Relaxed structures: P63mc ZnO(10-10) on I-42d ZnCN2(110)

4 cells of ZnO(10-10) on 2 of ZnCN2(110), with [0001] along [001]; the film is strained by +4.8% and −4.9% in the plane and +0.4% along its normal. The learned potential PET-MAD placed the film on the substrate, for up to three pairs of terminations. DFT then relaxed up to 6 Å on each side of the interface, with the rest of the substrate held and the rest of the film rigid, and the same atoms of each slab alone.

The interface (24 C, 48 N, 64 O and 88 Zn atoms), relaxed in r2SCAN+rVV10:
224
Lattice="5.4492 0 0 0 12.2934 0 0 0 53.76" pbc="T T F"
N 3.701 1.43 7.432
N 0.976 7.576 7.432
C 4.797 1.826 7.66
C 2.072 7.973 7.66
N 0.507 2.255 7.868
N 3.232 8.402 7.868
Zn 0.602 4.112 8.248
N 4.515 5.273 8.184
Zn 3.327 10.259 8.248
N 1.791 11.42 8.184
Zn 2.042 1.153 8.307
Zn 4.766 7.299 8.307
C 3.394 4.938 8.537
C 0.67 11.084 8.537
N 2.289 4.678 8.974
N 5.013 10.825 8.974
N 2.243 1.418 10.362
N 4.968 7.565 10.362
C 3.361 1.137 10.757
C 0.636 7.284 10.757
Zn 2.045 4.971 10.957
Zn 4.769 11.118 10.957
N 4.482 0.795 11.111
N 1.757 6.941 11.111
N 0.428 3.847 11.206
N 3.153 9.993 11.206
Zn 0.665 1.841 11.45
Zn 3.389 7.987 11.45
C 4.77 4.223 11.567
C 2.046 10.37 11.567
N 3.667 4.548 11.97
N 0.943 10.694 11.97
N 0.929 1.615 13.438
N 3.653 7.761 13.438
C 2.043 1.948 13.823
C 4.768 8.095 13.823
Zn 3.406 4.331 13.955
Zn 0.681 10.477 13.955
N 3.158 2.333 14.156
N 0.433 8.48 14.156
N 1.796 5.407 14.312
N 4.52 11.553 14.312
Zn 4.768 1.258 14.514
Zn 2.043 7.404 14.514
C 0.681 5.022 14.646
C 3.406 11.168 14.646
N 5.016 4.688 15.031
N 2.291 10.835 15.031
N 5.016 1.459 16.511
N 2.291 7.606 16.511
C 0.681 1.125 16.896
C 3.406 7.272 16.896
Zn 4.768 4.889 17.028
Zn 2.043 11.036 17.028
N 1.796 0.74 17.23
N 4.52 6.887 17.23
N 3.158 3.813 17.385
N 0.433 9.96 17.385
Zn 3.406 1.816 17.587
Zn 0.681 7.963 17.587
C 2.043 4.198 17.719
C 4.768 10.345 17.719
N 0.929 4.532 18.104
N 3.653 10.679 18.104
N 3.789 1.554 19.557
N 0.846 7.798 19.613
C 4.905 1.876 19.952
C 1.973 8.088 19.981
Zn 3.271 10.462 20.02
Zn 0.762 4.275 20.145
N 0.566 2.252 20.314
N 3.102 8.455 20.28
N 1.674 11.531 20.407
N 4.628 5.381 20.514
Zn 4.683 7.355 20.638
Zn 2.209 1.193 20.706
C 0.568 11.146 20.74
C 3.491 4.995 20.798
N 4.894 10.791 21.079
N 2.378 4.683 21.167
N 2.818 1.137 22.599
N 4.71 7.768 22.771
Zn 4.428 10.08 22.816
C 0.329 7.2 23.079
C 3.9 1.078 23.177
N 2.572 9.755 23.24
N 0.863 3.494 23.328
N 1.398 6.678 23.302
Zn 2.315 4.806 23.365
C 5.247 4.066 23.497
C 1.516 10.16 23.708
N 4.236 4.699 23.761
Zn 2.931 7.829 23.763
N 4.906 0.995 23.873
Zn 1.355 1.65 23.877
N 0.397 10.449 24.113
O 2.353 1.699 25.605
O 2.33 4.772 25.662
O 2.716 7.824 25.723
Zn 4.768 10.927 25.749
Zn 4.321 1.589 25.758
Zn 4.259 4.751 25.804
O 2.877 10.952 25.938
Zn 4.53 7.884 26.227
Zn 1.633 3.238 26.605
O 5.091 3.179 26.623
Zn 1.766 6.297 26.637
Zn 1.877 0.119 26.675
O 5.351 0.206 26.749
O 5.238 6.209 26.723
Zn 1.996 9.446 26.672
O 0.031 9.371 26.833
O 2.468 3.222 28.441
O 2.576 0.182 28.547
Zn 4.543 0.151 28.528
Zn 4.45 3.187 28.495
O 2.521 6.29 28.485
Zn 4.488 6.246 28.591
O 2.623 9.343 28.564
Zn 4.581 9.407 28.618
Zn 1.78 1.7 29.489
O 5.253 1.707 29.508
Zn 1.783 4.74 29.479
O 5.246 4.707 29.497
Zn 1.81 7.823 29.492
O 5.28 7.794 29.51
Zn 1.851 10.916 29.477
O 5.323 10.937 29.538
O 2.537 1.682 31.317
Zn 4.522 1.678 31.326
O 2.537 4.755 31.317
Zn 4.522 4.752 31.326
O 2.537 7.829 31.317
Zn 4.522 7.825 31.326
O 2.537 10.902 31.317
Zn 4.522 10.898 31.326
Zn 1.798 0.143 32.303
O 5.261 0.144 32.312
Zn 1.798 3.216 32.303
O 5.261 3.217 32.312
Zn 1.798 6.289 32.303
O 5.261 6.291 32.312
Zn 1.798 9.363 32.303
O 5.261 9.364 32.312
O 2.537 0.145 34.129
Zn 4.522 0.141 34.137
O 2.537 3.219 34.129
Zn 4.522 3.215 34.137
O 2.537 6.292 34.129
Zn 4.522 6.288 34.137
O 2.537 9.365 34.129
Zn 4.522 9.361 34.137
Zn 1.798 1.679 35.115
O 5.261 1.681 35.123
Zn 1.798 4.753 35.115
O 5.261 4.754 35.123
Zn 1.798 7.826 35.115
O 5.261 7.827 35.123
Zn 1.798 10.899 35.115
O 5.261 10.901 35.123
O 2.537 1.682 36.94
Zn 4.522 1.678 36.948
O 2.537 4.755 36.94
Zn 4.522 4.752 36.948
O 2.537 7.829 36.94
Zn 4.522 7.825 36.948
O 2.537 10.902 36.94
Zn 4.522 10.898 36.948
Zn 1.798 0.143 37.926
O 5.261 0.144 37.934
Zn 1.798 3.216 37.926
O 5.261 3.217 37.934
Zn 1.798 6.289 37.926
O 5.261 6.291 37.934
Zn 1.798 9.363 37.926
O 5.261 9.364 37.934
O 2.537 0.145 39.751
Zn 4.522 0.141 39.76
O 2.537 3.219 39.751
Zn 4.522 3.215 39.76
O 2.537 6.292 39.751
Zn 4.522 6.288 39.76
O 2.537 9.365 39.751
Zn 4.522 9.361 39.76
Zn 1.798 1.679 40.737
O 5.261 1.681 40.746
Zn 1.798 4.753 40.737
O 5.261 4.754 40.746
Zn 1.798 7.826 40.737
O 5.261 7.827 40.746
Zn 1.798 10.899 40.737
O 5.261 10.901 40.746
O 2.554 1.684 42.551
Zn 4.538 1.681 42.589
O 2.554 4.757 42.551
Zn 4.538 4.754 42.589
O 2.554 7.83 42.551
Zn 4.538 7.827 42.589
O 2.554 10.904 42.551
Zn 4.538 10.901 42.589
Zn 1.774 0.147 43.474
Zn 1.774 3.22 43.474
Zn 1.774 6.294 43.474
Zn 1.774 9.367 43.474
O 5.263 0.145 43.565
O 5.263 3.218 43.565
O 5.263 6.292 43.565
O 5.263 9.365 43.565
O 2.532 0.151 45.35
O 2.532 3.224 45.35
O 2.532 6.298 45.35
O 2.532 9.371 45.35
Zn 4.501 0.147 45.483
Zn 4.501 3.22 45.483
Zn 4.501 6.293 45.483
Zn 4.501 9.367 45.483
Zn 1.574 1.688 45.98
Zn 1.574 4.761 45.98
Zn 1.574 7.834 45.98
Zn 1.574 10.908 45.98
O 5.234 1.684 46.333
O 5.234 4.757 46.333
O 5.234 7.83 46.333
O 5.234 10.904 46.333

The strained slab of P63mc ZnO(10-10) alone (64 O and 64 Zn atoms), relaxed in r2SCAN+rVV10:
128
Lattice="5.4492 0 0 0 12.2934 0 0 0 34.56" pbc="T T F"
O 2.521 1.678 6.978
O 2.522 4.751 6.979
O 2.521 7.825 6.978
O 2.521 10.899 6.978
Zn 4.31 1.682 7.332
Zn 4.31 4.755 7.333
Zn 4.309 7.828 7.333
Zn 4.309 10.902 7.333
Zn 1.786 0.142 7.829
Zn 1.786 3.216 7.829
Zn 1.786 6.288 7.829
Zn 1.787 9.362 7.829
O 5.267 0.145 7.963
O 5.267 3.218 7.963
O 5.266 6.291 7.963
O 5.267 9.365 7.963
O 2.548 0.14 9.746
O 2.548 3.212 9.746
O 2.549 6.286 9.746
O 2.548 9.359 9.747
Zn 4.508 0.141 9.839
Zn 4.508 3.214 9.839
Zn 4.508 6.287 9.839
Zn 4.508 9.361 9.839
Zn 1.823 1.675 10.723
Zn 1.823 4.749 10.723
Zn 1.823 7.822 10.723
Zn 1.823 10.896 10.723
O 5.287 1.677 10.762
O 5.288 4.75 10.761
O 5.288 7.824 10.762
O 5.288 10.898 10.762
O 2.547 1.677 12.566
Zn 4.532 1.673 12.575
O 2.547 4.75 12.566
Zn 4.532 4.746 12.575
O 2.547 7.823 12.566
Zn 4.532 7.819 12.575
O 2.547 10.896 12.566
Zn 4.532 10.893 12.575
Zn 1.808 0.137 13.552
O 5.271 0.139 13.561
Zn 1.808 3.211 13.552
O 5.271 3.212 13.561
Zn 1.808 6.284 13.552
O 5.271 6.285 13.561
Zn 1.808 9.357 13.552
O 5.271 9.359 13.561
O 2.547 0.14 15.378
Zn 4.532 0.136 15.386
O 2.547 3.213 15.378
Zn 4.532 3.209 15.386
O 2.547 6.287 15.378
Zn 4.532 6.283 15.386
O 2.547 9.36 15.378
Zn 4.532 9.356 15.386
Zn 1.808 1.674 16.364
O 5.271 1.675 16.372
Zn 1.808 4.747 16.364
O 5.271 4.749 16.372
Zn 1.808 7.821 16.364
O 5.271 7.822 16.372
Zn 1.808 10.894 16.364
O 5.271 10.896 16.372
O 2.547 1.677 18.189
Zn 4.532 1.673 18.197
O 2.547 4.75 18.189
Zn 4.532 4.746 18.197
O 2.547 7.823 18.189
Zn 4.532 7.819 18.197
O 2.547 10.896 18.189
Zn 4.532 10.893 18.197
Zn 1.808 0.137 19.175
O 5.271 0.139 19.183
Zn 1.808 3.211 19.175
O 5.271 3.212 19.183
Zn 1.808 6.284 19.175
O 5.271 6.285 19.183
Zn 1.808 9.357 19.175
O 5.271 9.359 19.183
O 2.547 0.14 21
Zn 4.532 0.136 21.009
O 2.547 3.213 21
Zn 4.532 3.209 21.009
O 2.547 6.287 21
Zn 4.532 6.283 21.009
O 2.547 9.36 21
Zn 4.532 9.356 21.009
Zn 1.808 1.674 21.986
O 5.271 1.675 21.995
Zn 1.808 4.747 21.986
O 5.271 4.749 21.995
Zn 1.808 7.821 21.986
O 5.271 7.822 21.995
Zn 1.808 10.894 21.986
O 5.271 10.896 21.995
O 2.564 1.678 23.8
Zn 4.548 1.675 23.838
Zn 4.548 4.749 23.838
O 2.564 4.752 23.8
O 2.564 7.825 23.8
Zn 4.548 7.822 23.838
O 2.564 10.898 23.8
Zn 4.548 10.895 23.838
Zn 1.784 0.141 24.723
Zn 1.784 3.215 24.723
Zn 1.784 6.288 24.723
Zn 1.784 9.361 24.723
O 5.273 0.139 24.814
O 5.273 3.213 24.814
O 5.273 6.286 24.814
O 5.273 9.359 24.814
O 2.542 0.146 26.599
O 2.542 3.219 26.599
O 2.542 6.292 26.599
O 2.542 9.366 26.599
Zn 4.511 0.141 26.732
Zn 4.511 3.215 26.732
Zn 4.511 6.288 26.732
Zn 4.511 9.361 26.732
Zn 1.584 1.682 27.229
Zn 1.584 4.755 27.229
Zn 1.584 7.829 27.229
Zn 1.584 10.902 27.229
O 5.244 1.678 27.582
O 5.244 4.752 27.582
O 5.244 7.825 27.582
O 5.244 10.898 27.582
